Relaxed structures: Li4PbSe2I2

One point defect at a time was put into Li4PbSe2I2: Se vacancy; Pb-on-I antisite (8-fold site). The perfect cell has 36 atoms. Its lattice was held, and the atoms relaxed.

A neutral Se vacancy in Li4PbSe2I2 (P4/mmm), 36-atom cell, spin-polarized, relaxed in PBE (GPAW):
{"group": "I4mm", "cell": {"a": 9.442, "c": 22.981}, "sites": [["I", "8c", 0.2449, 0.2449, 0.253], ["I", "8c", 0.249, 0.249, 0.499], ["Li", "8d", 0, 0.2488, 0.1636], ["Li", "8d", 0, 0.2495, 0.8404], ["Li", "8d", 0, 0.2512, 0.6627], ["Li", "8d", 0, 0.262, 0.3281], ["Pb", "2a", 0, 0, 0.0009], ["Pb", "2a", 0, 0, 0.5027], ["Pb", "4b", 0, 0.5, 0.0015], ["Se", "2a", 0, 0, 0.1322], ["Se", "2a", 0, 0, 0.6293], ["Se", "2a", 0, 0, 0.8689], ["Se", "4b", 0, 0.5, 0.133], ["Se", "4b", 0, 0.5, 0.37]]}

A neutral Pb-on-I antisite (8-fold site) in Li4PbSe2I2 (P4/mmm), 36-atom cell, spin-polarized, relaxed in PBE (GPAW):
{"group": "I4/mmm", "cell": {"a": 9.442, "c": 22.981}, "sites": [["I", "2b", 0, 0, 0.5], ["I", "4c", 0, 0.5, 0], ["I", "4d", 0, 0.5, 0.25], ["I", "4e", 0, 0, 0.2491], ["Li", "16n", 0, 0.2497, 0.416], ["Li", "16n", 0, 0.2536, 0.0868], ["Pb", "2a", 0, 0, 0], ["Pb", "8f", 0.25, 0.25, 0.25], ["Se", "16m", 0.2491, 0.2491, 0.3803]]}
